Relaxed surfaces of Bi2Mg8Te5 (P3m1)

Miller indices refer to the conventional cell with roughly a = 4.6 Å, c = 26.3 Å. A slab's termination, or an adsorbate's site, needn't be the most stable one. Unless it was free, the lattice is the bulk crystal's, which may come from another functional.

A (11-21) slab (10 Bi, 40 Mg and 25 Te atoms), relaxed in r2SCAN+rVV10 with the first 28 atoms held:
75
Lattice="7.9621 0 0 3.981 26.1802 0 0 0 25.7286" pbc="T T F"
Mg 3.981 17.427 10.759
Te 9.289 18.288 10.835
Mg 9.289 21.095 11.082
Te 6.635 21.951 11.158
Mg 6.635 24.747 11.404
Bi 3.981 25.928 11.508
Mg 5.308 1.128 11.63
Bi 2.654 3.163 11.809
Mg 7.962 3.975 11.881
Mg 2.654 6.066 12.065
Te 7.962 7.084 12.155
Mg 7.962 9.898 12.403
Te 2.654 10.745 12.477
Mg 2.654 13.552 12.725
Te 7.962 14.419 12.801
Mg 7.962 17.226 13.049
Te 5.308 18.086 13.124
Mg 5.308 20.893 13.372
Te 10.616 21.749 13.447
Mg 10.616 24.545 13.694
Bi 7.962 25.726 13.798
Mg 1.327 0.927 13.919
Bi 6.635 2.961 14.099
Mg 3.981 3.774 14.17
Mg 6.635 5.864 14.355
Te 3.981 6.883 14.444
Mg 3.981 9.696 14.692
Te 6.635 10.544 14.767
Bi 2.956 3.742 6.569
Mg 8.354 4.325 7.358
Te 8.07 7.322 7.5
Mg 2.763 6.229 7.825
Te 2.813 11.111 7.788
Te 7.828 14.755 8.073
Mg 8.45 9.863 8.369
Te 5.123 18.411 8.437
Mg 2.234 13.609 8.706
Te 10.411 22.091 8.761
Mg 4.034 2.866 9.024
Mg 7.538 17.313 8.968
Bi 7.805 26.127 9.16
Mg 4.859 20.981 9.308
Bi 6.786 3.314 9.431
Mg 1.298 1.552 9.65
Mg 6.692 6.228 9.678
Mg 10.147 24.644 9.699
Te 4.109 7.306 10.007
Mg 3.998 10.09 10.061
Te 6.674 10.941 10.19
Mg 6.681 13.744 10.363
Te 4.012 14.616 10.557
Mg 6.694 13.34 15.07
Te 4.011 14.174 15.079
Mg 4.035 16.976 15.39
Te 9.341 17.879 15.378
Mg 9.329 20.672 15.718
Te 6.666 21.545 15.705
Mg 6.792 24.317 16.12
Bi 4.028 25.668 16.143
Mg 8.419 3.605 16.159
Mg 5.177 0.559 16.256
Mg 8.352 9.175 16.382
Mg 2.471 6.001 16.575
Mg 2.245 12.828 16.698
Te 7.748 6.551 16.885
Bi 3.166 3.34 16.978
Mg 7.622 16.566 17.056
Te 2.783 10.169 17.151
Mg 4.953 20.218 17.372
Te 7.855 13.882 17.516
Mg 2.104 0.799 17.615
Mg 10.313 23.919 17.668
Te 5.213 17.544 17.825
Te 10.527 21.246 18.139
Bi 8.061 25.305 18.576

A (11-22) slab (10 Bi, 40 Mg and 25 Te atoms), relaxed in r2SCAN+rVV10 with the first 32 atoms held:
75
Lattice="7.9621 0 0 0 26.4811 0 0 0 27.4462" pbc="T T F"
Mg 5.308 0.717 11.403
Te 3.981 14.255 11.455
Bi 2.654 2.728 11.757
Mg 0 3.531 11.899
Mg 3.981 17.03 11.944
Te 1.327 17.881 12.094
Mg 2.654 5.598 12.263
Te 0 6.605 12.441
Mg 1.327 20.656 12.583
Te 6.635 21.502 12.733
Mg 0 9.386 12.931
Te 2.654 10.224 13.079
Mg 6.635 24.266 13.22
Bi 3.981 25.434 13.426
Mg 2.654 12.999 13.568
Mg 1.327 0.318 13.666
Te 0 13.856 13.719
Bi 6.635 2.329 14.021
Mg 3.981 3.132 14.162
Mg 0 16.631 14.208
Te 5.308 17.482 14.358
Mg 6.635 5.199 14.527
Te 3.981 6.206 14.704
Mg 5.308 20.257 14.847
Te 2.654 21.103 14.996
Mg 3.981 8.987 15.194
Te 6.635 9.825 15.342
Mg 2.654 23.867 15.483
Bi 0 25.035 15.689
Mg 6.635 12.6 15.831
Mg 5.308 26.4 15.93
Te 3.981 13.457 15.982
Bi 2.486 3.372 6.978
Mg 7.855 4.262 7.467
Te 7.739 7.231 7.738
Mg 2.315 6.107 7.898
Te 2.706 10.94 8.397
Mg 0.368 9.69 8.893
Te 7.782 14.557 9.033
Mg 1.126 1.722 9.376
Bi 6.42 3.066 9.515
Mg 3.758 3.886 9.469
Mg 2.189 13.383 9.562
Te 5.138 18.18 9.702
Mg 6.553 5.997 10.027
Te 3.887 6.981 10.073
Mg 7.546 17.041 10.169
Te 2.464 21.788 10.313
Mg 3.899 9.808 10.607
Te 6.591 10.567 10.814
Mg 4.872 20.657 10.812
Bi 0.045 25.972 10.995
Mg 6.653 13.387 11.26
Mg 2.273 24.25 11.46
Mg 0.338 1.49 16.253
Mg 2.24 4.74 16.522
Mg 4.007 16.234 16.548
Te 1.36 17.138 16.573
Bi 3.059 2.083 16.735
Mg 0.415 8.333 16.882
Te 7.723 5.731 17.039
Mg 1.355 19.909 17.219
Te 6.706 20.884 17.201
Mg 2.194 11.991 17.476
Te 2.799 9.34 17.662
Bi 4.219 24.516 17.78
Mg 7.594 15.693 18.134
Mg 6.895 23.636 18.196
Te 7.787 12.97 18.315
Mg 1.859 25.946 18.359
Mg 4.984 19.401 18.739
Te 5.216 16.671 18.974
Mg 2.337 23.059 19.507
Te 2.595 20.296 19.635
Bi 0.283 24.788 20.375

A (11-23) slab (10 Bi, 40 Mg and 25 Te atoms), relaxed in r2SCAN+rVV10 with the first 29 atoms held:
75
Lattice="7.9621 0 0 3.981 26.9753 0 0 0 25.8839" pbc="T T F"
Mg 6.635 4.516 11.033
Te 7.962 13.211 10.954
Te 3.981 5.505 11.294
Mg 6.635 23.626 11.33
Bi 3.981 24.772 11.633
Mg 7.962 15.934 11.674
Te 5.308 16.77 11.895
Mg 3.981 8.235 12.016
Mg 9.289 26.112 11.988
Te 6.635 9.058 12.233
Bi 2.654 1.111 12.51
Mg 5.308 19.494 12.615
Mg 7.962 1.9 12.718
Te 10.616 20.325 12.835
Mg 6.635 11.781 12.953
Te 3.981 12.623 13.176
Mg 2.654 3.929 13.255
Te 7.962 4.917 13.516
Mg 10.616 23.039 13.553
Mg 3.981 15.347 13.896
Bi 7.962 24.184 13.855
Te 9.289 16.182 14.117
Mg 7.962 7.648 14.238
Mg 5.308 25.524 14.21
Te 2.654 8.47 14.455
Bi 6.635 0.523 14.732
Mg 9.289 18.906 14.837
Mg 3.981 1.312 14.94
Te 6.635 19.737 15.057
Te 5.062 17.722 7.411
Bi 2.51 2.129 7.611
Te 6.649 10.135 7.575
Mg 4.087 10.583 8.233
Te 10.212 21.52 8.173
Mg 7.951 3.056 8.261
Mg 4.55 20.23 8.444
Te 3.874 13.436 8.612
Mg 6.477 12.525 8.828
Te 7.983 5.883 8.945
Mg 2.54 4.495 9.179
Bi 7.762 25.274 9.305
Mg 3.888 16.209 9.378
Mg 6.723 18.086 9.465
Mg 10.153 23.891 9.64
Mg 7.702 8.54 9.672
Te 9.305 17.313 9.713
Mg 3.959 1.175 9.847
Mg 1.198 0.093 9.926
Te 2.418 9.528 10.042
Bi 6.635 1.693 10.268
Mg 9.379 20.111 10.359
Te 6.538 20.737 10.428
Mg 2.593 12.201 10.837
Mg 2.801 11.102 15.317
Te 8.049 12.078 15.382
Mg 6.62 3.443 15.592
Mg 7.518 14.757 15.635
Te 4.026 4.633 15.683
Mg 6.748 22.464 15.914
Bi 3.973 23.712 16.121
Te 5.069 15.499 16.429
Mg 4.362 7.876 16.537
Mg 4.854 18.232 16.483
Mg 9.073 24.972 16.493
Te 7.08 7.693 16.826
Mg 6.484 10.327 16.885
Mg 0.35 0.94 17.004
Te 10.415 19.085 17.342
Mg 10.202 21.833 17.341
Mg 2.445 3.192 17.399
Bi 3.166 0.428 17.563
Te 3.94 10.508 17.733
Mg 6.008 24.847 17.772
Te 7.806 3.453 18.081
Bi 7.985 23.028 18.493

A (0001) slab (6 Bi, 24 Mg and 15 Te atoms), relaxed in r2SCAN+rVV10 with the first 30 atoms held:
45
Lattice="7.9621 0 0 3.981 6.8953 0 0 0 40.5391" pbc="T T F"
Mg 2.654 0 12.187
Mg 6.635 2.298 12.187
Mg 2.654 4.597 12.187
Te 0 0 13.209
Te 3.981 2.298 13.209
Te 7.962 4.597 13.209
Mg 0 0 16.034
Mg 3.981 2.298 16.034
Mg 7.962 4.597 16.034
Te 2.654 0 16.884
Te 6.635 2.298 16.884
Te 2.654 4.597 16.884
Mg 2.654 0 19.701
Mg 6.635 2.298 19.701
Mg 2.654 4.597 19.701
Te 0 0 20.572
Te 3.981 2.298 20.572
Te 7.962 4.597 20.572
Mg 0 0 23.39
Mg 3.981 2.298 23.39
Mg 7.962 4.597 23.39
Te 5.308 0 24.253
Te 1.327 2.298 24.253
Te 5.308 4.597 24.253
Mg 5.308 0 27.071
Mg 1.327 2.298 27.071
Mg 5.308 4.597 27.071
Te 2.654 0 27.931
Te 6.635 2.298 27.931
Te 2.654 4.597 27.931
Mg 5.308 0 8.531
Bi 2.598 0 9.251
Bi 6.663 2.347 9.251
Bi 2.682 4.548 9.251
Mg 7.959 0 10.168
Mg 3.982 2.296 10.168
Mg 7.963 4.599 10.168
Mg 2.555 0 30.755
Mg 6.685 2.384 30.755
Mg 2.704 4.511 30.755
Bi 7.824 0 32.038
Bi 4.05 2.179 32.038
Bi 8.031 4.716 32.038
Mg 1.327 2.298 32.746
Mg 5.308 4.597 32.746
